Relaxed structures from a DFT study of these cases:
- the sublimation Al2(C6H12NO)2(Me)4(s) → Al2(C6H12NO)2(Me)4(g) (C6H12NO has SMILES CC([O-])=NC(C)(C)C); molecular crystal
- the sublimation 1/2 Al2(C6H12NO)2(Me)4(s) → AlC8H18NO(g) (C6H12NO has SMILES CC([O-])=NC(C)(C)C); molecular crystal
- gaseous Al2(C6H12NO)2(Me)4 in the saturated vapor over solid Al2(C6H12NO)2(Me)4 (C6H12NO has SMILES CC([O-])=NC(C)(C)C); molecular crystal
- gaseous AlC8H18NO in the saturated vapor over solid Al2(C6H12NO)2(Me)4 (C6H12NO has SMILES CC([O-])=NC(C)(C)C); molecular crystal
- gaseous Al2(C6H12NO)2(Me)4 (C6H12NO has SMILES CC([O-])=NC(C)(C)C)
- gaseous AlC8H18NO, the monomer of Al2(C6H12NO)2(Me)4 (C6H12NO has SMILES CC([O-])=NC(C)(C)C)

They can include metastable forms, forms that only their symmetry keeps from distorting, and reference structures, such as a clean host or a free molecule. Many lattices were held, and may come from another functional.

The crystal (AlC8H18NO), relaxed in rev-vdW-DF2 with the lattice free:
{"group": "C2", "cell": {"a": 14.267, "b": 9.934, "c": 7.578, "beta": 105.91}, "sites": [["Al", "4c", 0.0835, 0.029, 0.1892], ["C", "4c", 0.0888, 0.8458, 0.2957], ["C", "4c", 0.1012, 0.2022, 0.3238], ["C", "4c", 0.1243, 0.5815, 0.9267], ["C", "4c", 0.1555, 0.0107, 0.9288], ["C", "4c", 0.1561, 0.5214, 0.6294], ["C", "4c", 0.1637, 0.3406, 0.8634], ["C", "4c", 0.1756, 0.9781, 0.7505], ["C", "4c", 0.1841, 0.4896, 0.8356], ["H", "4c", 0.0366, 0.8305, 0.378], ["H", "4c", 0.0461, 0.5692, 0.857], ["H", "4c", 0.0525, 0.2137, 0.4137], ["H", "4c", 0.0699, 0.771, 0.1834], ["H", "4c", 0.0786, 0.4986, 0.5672], ["H", "4c", 0.0853, 0.288, 0.2268], ["H", "4c", 0.0861, 0.3175, 0.8025], ["H", "4c", 0.1322, 0.889, 0.6916], ["H", "4c", 0.135, 0.5591, 0.0731], ["H", "4c", 0.1434, 0.6879, 0.9145], ["H", "4c", 0.1501, 0.0612, 0.6528], ["H", "4c", 0.1617, 0.8181, 0.3831], ["H", "4c", 0.1682, 0.6286, 0.6056], ["H", "4c", 0.1766, 0.2162, 0.4103], ["H", "4c", 0.1824, 0.3132, 0.0097], ["H", "4c", 0.1993, 0.4604, 0.559], ["H", "4c", 0.2073, 0.2772, 0.7963], ["H", "4c", 0.2475, 0.4577, 0.237], ["N", "4c", 0.2103, 0.0156, 0.096], ["O", "4c", 0.0624, 0.0358, 0.9242]]}

A free molecule (2 Al, 16 C, 36 H, 2 N and 2 O atoms), relaxed in rev-vdW-DF2:
58
pbc="F F F"
H 0.692 4.436 -0.272
H 0.456 3.643 1.316
H -0.808 3.525 0.082
H -0.62 -4.44 0.372
H 0.993 -3.714 0.659
H 0.202 -3.496 -0.909
H 4.063 4.482 -1.703
H 4.022 3.292 -0.374
H 2.773 4.559 -0.483
H 2.25 4.312 -3.595
H 1.049 2.995 -3.508
H 0.957 4.368 -2.376
H 2.965 1.353 -3.41
H 4.188 1.476 -2.118
H 4.148 2.691 -3.427
H -3 -4.534 3.152
H -1.681 -3.407 3.567
H -1.452 -4.624 2.285
H -4.251 -4.215 0.866
H -3.761 -2.862 -0.191
H -2.701 -4.283 -0.004
H -4.189 -1.294 1.741
H -3.331 -1.518 3.287
H -4.608 -2.669 2.8
H 3.142 -1.805 0.176
H 3.335 -0.239 0.979
H 3.998 -0.488 -0.646
H 0.394 -1.677 -2.568
H -0.275 -0.044 -2.702
H 1.337 -0.397 -3.346
H -0.718 1.687 3.13
H -0.064 0.079 3.483
H -1.804 0.381 3.639
H -2.508 1.781 -0.317
H -2.49 0.179 -1.07
H -3.578 0.506 0.289
C 0.87 2.269 -0.248
C -0.576 -2.284 0.648
N 1.782 1.988 -1.122
N -1.674 -1.993 1.27
O 0.389 1.157 0.314
O 0.143 -1.183 0.411
C 0.283 3.558 0.232
C 0.014 -3.572 0.173
C 3.398 3.873 -1.071
C 1.647 3.698 -2.908
C 3.527 2.057 -2.778
C -2.177 -3.932 2.736
C -3.394 -3.613 0.526
C -3.78 -2.045 2.432
C 2.566 2.923 -1.949
C -2.731 -2.915 1.725
C 3.135 -0.715 0.002
C 0.655 -0.606 -2.504
C -0.919 0.607 3.022
C -2.563 0.7 -0.098
Al 1.423 -0.098 -0.753
Al -1.143 0.084 1.134

A free molecule (2 Al, 16 C, 36 H, 2 N and 2 O atoms), relaxed in rev-vdW-DF2:
58
pbc="F F F"
H -2.053 -0.062 -4
H -0.395 0.599 -3.848
H -1.71 1.308 -2.899
H 2.18 0.024 3.932
H 2.546 -1.231 2.707
H 0.897 -1.07 3.33
H -0.778 -3.347 -3.934
H -1.763 -2.037 -4.635
H -2.447 -3.669 -4.478
H -4.059 -1.758 -1.598
H -3.747 -1.06 -3.208
H -4.436 -2.693 -3.07
H -2.743 -3.741 -0.761
H -1.39 -4.393 -1.722
H -3.072 -4.634 -2.271
H 1.488 3.559 4.634
H 1.212 1.804 4.553
H 0.118 2.915 3.689
H 2.332 4.852 2.664
H 2.58 4.044 1.09
H 0.929 4.274 1.723
H 4.13 2.363 2.156
H 3.656 1.481 3.631
H 3.919 3.237 3.697
H 0.719 -3.998 -0.51
H 1.804 -3.118 0.582
H 1.826 -2.773 -1.155
H -1.293 -1.522 2.318
H -2.327 -0.728 1.12
H -2.288 -2.496 1.224
H 2.444 3.069 -1.168
H 1.721 2.082 -2.452
H 2.931 1.376 -1.369
H -1.743 2.413 -0.707
H -1.633 1.89 0.981
H -0.936 3.442 0.487
C -0.992 -0.548 -2.165
C 1.457 0.412 1.919
N -1.378 -1.743 -1.85
N 1.546 1.693 1.76
O -0.121 -0.077 -1.268
O 0.961 -0.17 0.822
C -1.323 0.361 -3.305
C 1.798 -0.5 3.053
C -1.794 -2.927 -3.992
C -3.72 -1.988 -2.62
C -2.385 -3.927 -1.784
C 1.167 2.738 3.974
C 1.968 4.05 2.005
C 3.524 2.419 3.074
C -2.316 -2.616 -2.579
C 2.053 2.693 2.719
C 1.159 -3.007 -0.307
C -1.657 -1.592 1.278
C 2.065 2.06 -1.403
C -1.074 2.394 0.171
Al -0.199 -1.6 -0.061
Al 0.642 1.47 -0.174

A free molecule (1 Al, 8 C, 18 H, 1 N and 1 O atoms), relaxed in rev-vdW-DF2:
29
pbc="F F F"
H -0.5 2.888 -0.69
H 0.565 3.405 0.654
H -1.164 3.176 0.948
H 0.715 0.528 -3.225
H 1.838 0.487 -1.838
H 0.745 1.876 -2.067
H -1.834 0.19 -2.791
H -2.395 -0.074 -1.118
H -1.826 1.535 -1.63
H -0.807 -2.023 -0.945
H 0.94 -1.792 -1.243
H -0.214 -1.723 -2.602
H 2.571 -1.448 2.959
H 2.963 -0.576 1.464
H 2.406 -2.262 1.399
H -1.014 -1.923 3.569
H -2.078 -1.243 2.322
H -1.165 -2.735 2.006
O 0.2 1.183 2.094
C -0.044 1.38 0.817
N -0.015 0.263 0.116
C -0.305 2.788 0.38
C 0.828 0.784 -2.16
C -1.655 0.455 -1.738
C -0.068 -1.466 -1.542
C -0.232 0.046 -1.325
C 2.258 -1.296 1.912
C -1.108 -1.742 2.485
Al 0.395 -0.684 1.789

A free molecule (1 Al, 8 C, 18 H, 1 N and 1 O atoms), relaxed in rev-vdW-DF2:
29
pbc="F F F"
H -0.012 2.653 -2.103
H 1.726 2.639 -1.752
H 0.546 2.943 -0.433
H -1.511 2.478 0.168
H -2.438 1.742 1.491
H -2.456 0.995 -0.129
H 0.698 2.303 1.565
H -0.247 1.621 2.907
H 1.151 0.724 2.252
H -0.318 -1.299 1.949
H -1.816 -1.19 0.981
H -1.723 -0.397 2.577
H 1.875 -3.001 0.601
H 2.941 -1.627 0.237
H 2.802 -2.979 -0.904
H -0.315 -3.056 -2.828
H -1.233 -3.09 -1.319
H -1.453 -1.746 -2.459
O 1.272 0.136 -2.049
C 0.691 0.891 -1.144
N 0.122 0.187 -0.184
C 0.74 2.374 -1.347
C -1.824 1.52 0.604
C 0.3 1.369 1.985
C -1.154 -0.64 1.668
C -0.628 0.639 1
C 2.229 -2.34 -0.21
C -0.701 -2.419 -2.015
Al 0.738 -1.432 -1.112
